Relaxed structures from a DFT study of atomic Cl adsorbed on bare hexagonal La2O3(0001)

They can include metastable forms and reference structures, such as a clean host or a free molecule. Learned potentials proposed many of the starting structures, and made any amorphous part.

A slab (ClLa36O54, net moment 1 μB), relaxed in r2SCAN+rVV10 with the first 45 atoms held:
91
Lattice="11.7859 0 0 -5.893 10.2069 0 0 0 27" pbc="T T F"
O 1.963 1.134 5
O 5.891 1.134 5
O 9.82 1.134 5
O -0.001 4.536 5
O 3.927 4.536 5
O 7.856 4.536 5
O -1.966 7.938 5
O 1.963 7.938 5
O 5.891 7.938 5
La -0.001 2.267 5.603
La 3.928 2.267 5.603
La 7.856 2.267 5.603
La -1.965 5.67 5.603
La 1.963 5.67 5.603
La 5.892 5.67 5.603
La -3.93 9.072 5.603
La -0.001 9.072 5.603
La 3.928 9.072 5.603
O 3.926 0 7.106
O 7.855 0 7.106
O 11.784 0 7.106
O 1.962 3.402 7.106
O 5.891 3.402 7.106
O 9.819 3.402 7.106
O -0.002 6.805 7.106
O 3.926 6.805 7.106
O 7.855 6.805 7.106
La 1.96 1.131 8.585
La 5.888 1.131 8.585
La 9.817 1.131 8.585
La -0.005 4.533 8.585
La 3.924 4.533 8.585
La 7.853 4.533 8.585
La -1.969 7.936 8.585
La 1.96 7.936 8.585
La 5.888 7.936 8.585
O -0.004 2.265 9.241
O 3.924 2.265 9.241
O 7.853 2.265 9.241
O -1.968 5.668 9.241
O 1.96 5.668 9.241
O 5.889 5.668 9.241
O -3.933 9.07 9.241
O -0.004 9.07 9.241
O 3.924 9.07 9.241
O 5.889 1.101 11.049
O 9.818 1.131 11.05
O 3.937 4.541 11.018
O 7.834 4.55 10.995
O 5.893 7.911 10.995
O 1.935 7.951 11.048
O 1.957 1.134 11.051
O -0.003 4.529 11.051
O -1.946 7.95 11.066
La -0.013 2.26 11.695
La 3.94 2.265 11.679
La 7.857 2.295 11.691
La -1.99 5.649 11.699
La 1.968 5.682 11.678
La 5.895 5.671 11.696
La -3.959 9.06 11.698
La -0.002 9.071 11.689
La 3.951 9.058 11.691
O 2.218 3.549 13.111
O 7.925 0.038 13.232
O 5.901 3.378 13.188
O 9.585 3.48 13.178
O -3.903 6.819 13.165
O 3.912 6.824 13.189
O 5.839 9.961 13.18
O 3.849 0.062 13.254
O 0.015 6.706 13.251
O 0.44 2.519 14.028
La 5.92 1.147 14.691
La 9.773 1.104 14.658
La 7.885 4.513 14.725
La 3.975 4.563 14.744
La -1.981 7.928 14.677
La 1.989 7.954 14.691
La 5.887 7.972 14.726
La 2.111 1.066 14.797
La 0.015 4.694 14.795
O -0.002 9.071 15.215
O 7.877 2.223 15.324
O 5.911 5.68 15.277
O 3.899 9.111 15.327
O 3.979 2.283 15.367
O -1.982 5.707 15.359
O 2.003 5.705 15.365
O -3.905 9.037 15.36
Cl -0.206 2.151 16.784

A slab (ClLa36O54, net moment 1 μB), relaxed in r2SCAN+rVV10 with the first 45 atoms held:
91
Lattice="11.7859 0 0 -5.893 10.2069 0 0 0 27" pbc="T T F"
O 1.963 1.134 5
O 5.891 1.134 5
O 9.82 1.134 5
O -0.001 4.536 5
O 3.927 4.536 5
O 7.856 4.536 5
O -1.966 7.938 5
O 1.963 7.938 5
O 5.891 7.938 5
La -0.001 2.267 5.603
La 3.928 2.267 5.603
La 7.856 2.267 5.603
La -1.965 5.67 5.603
La 1.963 5.67 5.603
La 5.892 5.67 5.603
La -3.93 9.072 5.603
La -0.001 9.072 5.603
La 3.928 9.072 5.603
O 3.926 0 7.106
O 7.855 0 7.106
O 11.784 0 7.106
O 1.962 3.402 7.106
O 5.891 3.402 7.106
O 9.819 3.402 7.106
O -0.002 6.805 7.106
O 3.926 6.805 7.106
O 7.855 6.805 7.106
La 1.96 1.131 8.585
La 5.888 1.131 8.585
La 9.817 1.131 8.585
La -0.005 4.533 8.585
La 3.924 4.533 8.585
La 7.853 4.533 8.585
La -1.969 7.936 8.585
La 1.96 7.936 8.585
La 5.888 7.936 8.585
O -0.004 2.265 9.241
O 3.924 2.265 9.241
O 7.853 2.265 9.241
O -1.968 5.668 9.241
O 1.96 5.668 9.241
O 5.889 5.668 9.241
O -3.933 9.07 9.241
O -0.004 9.07 9.241
O 3.924 9.07 9.241
O 5.909 1.147 10.995
O 9.806 1.137 11.019
O 0.021 4.548 11.047
O 7.849 4.508 10.995
O 1.96 7.907 11.049
O 1.959 1.127 11.051
O 3.902 4.547 11.067
O -1.969 7.936 11.053
O 5.892 7.939 11.051
La 3.946 2.247 11.698
La -0.012 2.28 11.678
La 7.849 2.268 11.697
La -1.995 5.655 11.692
La 1.956 5.669 11.688
La 5.916 5.658 11.697
La -3.925 9.065 11.696
La -0.006 9.099 11.691
La 3.909 9.07 11.678
O 11.527 0.144 13.11
O 4.157 0.08 13.178
O -1.954 3.419 13.187
O 5.861 3.416 13.167
O 7.899 6.558 13.178
O -0.068 6.837 13.23
O 1.951 10.183 13.189
O 1.941 3.304 13.255
O 4.002 6.866 13.256
O -4.37 9.319 14.035
La 5.857 1.111 14.725
La 9.767 1.159 14.745
La 3.939 4.526 14.677
La -0.03 4.552 14.692
La 7.854 4.569 14.725
La -1.924 7.909 14.655
La 1.931 7.95 14.692
La 1.943 1.292 14.796
La 5.74 7.869 14.796
O 1.961 5.669 15.219
O 7.831 2.277 15.278
O -1.943 5.71 15.322
O -0.028 9.026 15.321
O -0.045 2.302 15.366
O 3.939 2.305 15.36
O 5.863 5.633 15.362
O 3.871 9.088 15.367
Cl -3.724 8.956 16.789

A slab (ClLa36O54, net moment 1 μB), relaxed in r2SCAN+rVV10 with the first 45 atoms held:
91
Lattice="11.7859 0 0 -5.893 10.2069 0 0 0 27" pbc="T T F"
O 1.963 1.134 5
O 5.891 1.134 5
O 9.82 1.134 5
O -0.001 4.536 5
O 3.927 4.536 5
O 7.856 4.536 5
O -1.966 7.938 5
O 1.963 7.938 5
O 5.891 7.938 5
La -0.001 2.267 5.603
La 3.928 2.267 5.603
La 7.856 2.267 5.603
La -1.965 5.67 5.603
La 1.963 5.67 5.603
La 5.892 5.67 5.603
La -3.93 9.072 5.603
La -0.001 9.072 5.603
La 3.928 9.072 5.603
O 3.926 0 7.106
O 7.855 0 7.106
O 11.784 0 7.106
O 1.962 3.402 7.106
O 5.891 3.402 7.106
O 9.819 3.402 7.106
O -0.002 6.805 7.106
O 3.926 6.805 7.106
O 7.855 6.805 7.106
La 1.96 1.131 8.585
La 5.888 1.131 8.585
La 9.817 1.131 8.585
La -0.005 4.533 8.585
La 3.924 4.533 8.585
La 7.853 4.533 8.585
La -1.969 7.936 8.585
La 1.96 7.936 8.585
La 5.888 7.936 8.585
O -0.004 2.265 9.241
O 3.924 2.265 9.241
O 7.853 2.265 9.241
O -1.968 5.668 9.241
O 1.96 5.668 9.241
O 5.889 5.668 9.241
O -3.933 9.07 9.241
O -0.004 9.07 9.241
O 3.924 9.07 9.241
O 3.948 4.542 10.995
O 7.829 4.542 10.994
O -1.943 7.95 11.049
O 1.935 7.95 11.048
O 5.888 7.922 11.019
O 1.956 1.133 11.05
O 5.888 1.105 11.067
O 9.822 1.133 11.051
O -0.005 4.532 11.053
La -0.004 2.274 11.695
La 3.919 2.293 11.697
La 7.858 2.293 11.699
La -1.993 5.65 11.692
La 1.983 5.65 11.691
La 5.888 5.662 11.696
La -3.925 9.055 11.677
La -0.003 9.066 11.688
La 3.916 9.056 11.679
O 5.893 9.91 13.109
O 5.888 3.367 13.168
O 2.147 3.559 13.177
O 9.627 3.561 13.178
O -0.004 6.724 13.229
O -3.912 6.804 13.188
O 3.9 6.803 13.188
O 3.83 0.03 13.256
O 7.946 0.03 13.253
O -0.006 1.763 14.033
La 5.888 1.146 14.677
La 3.892 4.516 14.724
La 7.885 4.516 14.727
La -0.005 4.586 14.656
La -1.966 7.904 14.69
La 1.958 7.902 14.691
La 5.89 7.878 14.744
La 2.09 1.034 14.795
La 9.686 1.037 14.798
O -0.004 9.069 15.217
O 5.888 5.643 15.279
O -1.92 5.669 15.321
O 1.911 5.668 15.321
O 3.966 2.258 15.36
O 7.81 2.258 15.361
O -3.921 9.015 15.367
O 3.914 9.016 15.364
Cl -0.021 2.502 16.79

A slab (ClLa36O54, net moment 1 μB), relaxed in r2SCAN+rVV10 with the first 45 atoms held:
91
Lattice="11.7859 0 0 -5.893 10.2069 0 0 0 27" pbc="T T F"
O 1.963 1.134 5
O 5.891 1.134 5
O 9.82 1.134 5
O -0.001 4.536 5
O 3.927 4.536 5
O 7.856 4.536 5
O -1.966 7.938 5
O 1.963 7.938 5
O 5.891 7.938 5
La -0.001 2.267 5.603
La 3.928 2.267 5.603
La 7.856 2.267 5.603
La -1.965 5.67 5.603
La 1.963 5.67 5.603
La 5.892 5.67 5.603
La -3.93 9.072 5.603
La -0.001 9.072 5.603
La 3.928 9.072 5.603
O 3.926 0 7.106
O 7.855 0 7.106
O 11.784 0 7.106
O 1.962 3.402 7.106
O 5.891 3.402 7.106
O 9.819 3.402 7.106
O -0.002 6.805 7.106
O 3.926 6.805 7.106
O 7.855 6.805 7.106
La 1.96 1.131 8.585
La 5.888 1.131 8.585
La 9.817 1.131 8.585
La -0.005 4.533 8.585
La 3.924 4.533 8.585
La 7.853 4.533 8.585
La -1.969 7.936 8.585
La 1.96 7.936 8.585
La 5.888 7.936 8.585
O -0.004 2.265 9.241
O 3.924 2.265 9.241
O 7.853 2.265 9.241
O -1.968 5.668 9.241
O 1.96 5.668 9.241
O 5.889 5.668 9.241
O -3.933 9.07 9.241
O -0.004 9.07 9.241
O 3.924 9.07 9.241
O 5.888 1.102 11.047
O 3.944 4.549 10.995
O 7.841 4.54 11.018
O 5.884 7.911 10.995
O -1.943 7.951 11.047
O 1.96 1.131 11.052
O 9.821 1.134 11.051
O -0.006 4.529 11.051
O 1.937 7.949 11.067
La 0.004 2.26 11.696
La 3.922 2.294 11.692
La 7.837 2.266 11.678
La 1.981 5.649 11.698
La -1.977 5.681 11.678
La 5.884 5.67 11.696
La -3.959 9.057 11.691
La -0.007 9.072 11.688
La 3.951 9.06 11.699
O 9.558 3.549 13.109
O 3.859 0.035 13.229
O 5.878 3.378 13.187
O 2.193 3.48 13.178
O -3.92 6.822 13.187
O 3.895 6.818 13.166
O 5.936 9.961 13.178
O 7.927 0.061 13.254
O -0.022 6.704 13.254
O -0.445 2.52 14.03
La 2.005 1.105 14.656
La 5.86 1.145 14.692
La 3.894 4.513 14.725
La 7.803 4.562 14.744
La 1.974 7.928 14.677
La -1.996 7.954 14.691
La 5.891 7.972 14.725
La 9.669 1.066 14.797
La -0.022 4.695 14.796
O -0.005 9.07 15.217
O 3.901 2.222 15.322
O 5.867 5.68 15.277
O -3.907 9.111 15.322
O 7.8 2.283 15.366
O -2.01 5.704 15.366
O 1.975 5.707 15.36
O 3.898 9.037 15.359
Cl 0.198 2.141 16.786
